Relaxed structures: Fm-3m NaF(100) on R-3m RbPrSe2(10-14)

4 cells of NaF(100) on 1 of RbPrSe2(10-14), with [001] along [1-210]; the film is strained by +3.4% and −3.7% in the plane and +0.4% along its normal. The learned potential PET-MAD placed the film on the substrate, for up to three pairs of terminations. DFT then relaxed up to 6 Å on each side of the interface, with the rest of the substrate held and the rest of the film rigid, and the same atoms of each slab alone.

The interface (32 F, 32 Na, 6 Pr, 6 Rb and 12 Se atoms), relaxed in r2SCAN+rVV10:
88
Lattice="4.3778 0 0 0 9.3979 0 0 0 50.4" pbc="T T F"
Se 0.003 1.775 7.479
Rb 2.195 8.479 7.543
Pr 2.188 3.685 7.861
Se 0 5.785 7.87
Se 2.189 3.831 10.771
Rb 0.001 1.173 10.873
Pr 4.376 5.929 10.864
Se 2.185 7.962 11.059
Se 0 5.931 13.918
Rb 2.189 3.28 14.11
Pr 2.189 7.979 14.11
Se 0 0.629 14.303
Se 2.189 7.97 17.114
Pr 0 0.62 17.306
Rb 0 5.319 17.306
Se 2.189 2.668 17.499
Se 4.372 0.636 20.324
Pr 2.183 2.675 20.52
Rb 2.184 7.383 20.497
Se 4.37 4.722 20.654
Se 2.177 2.761 23.568
Pr 4.363 4.845 23.616
Rb 4.366 0.096 23.711
Se 2.175 6.805 23.882
F 4.345 4.757 26.124
F 4.335 0.123 26.665
Na 4.332 2.437 26.697
Na 2.154 4.844 26.683
Na 4.333 7.192 26.654
Na 2.146 0.1 26.864
F 2.143 2.476 26.961
F 2.144 7.166 27.055
F 2.143 0.135 29.148
Na 4.333 0.113 29.08
Na 2.141 2.477 29.147
F 4.33 2.504 29.105
F 2.144 4.815 29.065
F 4.331 7.142 29.138
Na 4.333 4.827 29.155
Na 2.142 7.172 29.195
Na 2.139 0.133 31.43
F 4.329 0.129 31.418
F 2.14 2.487 31.436
Na 4.329 2.468 31.418
Na 2.14 4.824 31.428
F 4.33 4.826 31.425
Na 4.328 7.186 31.434
F 2.139 7.169 31.455
F 2.14 0.132 33.727
Na 4.329 0.132 33.727
Na 2.14 2.481 33.727
F 4.329 2.481 33.727
F 2.14 4.831 33.727
Na 4.329 4.831 33.727
Na 2.14 7.18 33.727
F 4.329 7.18 33.727
Na 2.14 0.132 36.009
F 4.329 0.132 36.009
F 2.14 2.481 36.009
Na 4.329 2.481 36.009
Na 2.14 4.831 36.009
F 4.329 4.831 36.009
F 2.14 7.18 36.009
Na 4.329 7.18 36.009
F 2.14 0.132 38.291
Na 4.329 0.132 38.291
Na 2.14 2.481 38.291
F 4.329 2.481 38.291
F 2.14 4.831 38.291
Na 4.329 4.831 38.291
Na 2.14 7.18 38.291
F 4.329 7.18 38.291
Na 2.145 0.137 40.588
F 4.335 0.134 40.582
F 2.147 2.483 40.582
Na 4.334 2.487 40.588
Na 2.145 4.836 40.588
F 4.335 4.833 40.582
F 2.147 7.182 40.582
Na 4.334 7.186 40.588
F 2.141 0.131 42.901
Na 4.329 0.132 42.865
Na 2.14 2.481 42.865
F 4.33 2.48 42.901
F 2.141 4.83 42.901
Na 4.329 4.83 42.865
Na 2.14 7.18 42.865
F 4.33 7.179 42.901

The strained slab of Fm-3m NaF(100) alone (32 F and 32 Na atoms), relaxed in r2SCAN+rVV10:
64
Lattice="4.3778 0 0 0 9.3979 0 0 0 30.24" pbc="T T F"
Na 2.135 0.148 7.117
F 4.324 0.148 7.098
F 2.135 2.498 7.097
Na 4.324 2.499 7.111
Na 2.134 4.847 7.115
F 4.324 4.846 7.098
F 2.135 7.196 7.096
Na 4.324 7.196 7.112
F 2.135 0.148 9.402
Na 4.323 0.148 9.397
Na 2.135 2.498 9.397
F 4.324 2.498 9.401
F 2.135 4.848 9.402
Na 4.323 4.847 9.398
Na 2.135 7.195 9.397
F 4.324 7.197 9.4
Na 2.135 0.149 11.696
F 4.324 0.149 11.695
F 2.135 2.499 11.694
Na 4.324 2.498 11.694
Na 2.135 4.848 11.695
F 4.324 4.848 11.694
F 2.135 7.198 11.694
Na 4.324 7.199 11.694
F 2.136 0.149 13.988
Na 4.324 0.149 13.988
Na 2.136 2.499 13.988
F 4.324 2.499 13.988
F 2.136 4.848 13.988
Na 4.324 4.848 13.988
Na 2.136 7.198 13.988
F 4.324 7.198 13.988
Na 2.136 0.149 16.27
F 4.324 0.149 16.27
F 2.136 2.499 16.27
Na 4.324 2.499 16.27
Na 2.136 4.848 16.27
F 4.324 4.848 16.27
F 2.136 7.198 16.27
Na 4.324 7.198 16.27
F 2.136 0.149 18.552
Na 4.324 0.149 18.552
Na 2.136 2.499 18.552
F 4.324 2.499 18.552
F 2.136 4.848 18.552
Na 4.324 4.848 18.552
Na 2.136 7.198 18.552
F 4.324 7.198 18.552
Na 2.14 0.155 20.849
F 4.331 0.151 20.843
F 2.142 2.501 20.843
Na 4.329 2.504 20.849
Na 2.14 4.854 20.849
F 4.331 4.85 20.843
F 2.142 7.2 20.843
Na 4.329 7.203 20.849
Na 4.324 0.149 23.126
Na 2.135 2.499 23.126
Na 4.324 4.848 23.126
Na 2.135 7.197 23.126
F 2.136 0.148 23.162
F 4.325 2.498 23.162
F 2.136 4.847 23.162
F 4.325 7.197 23.162
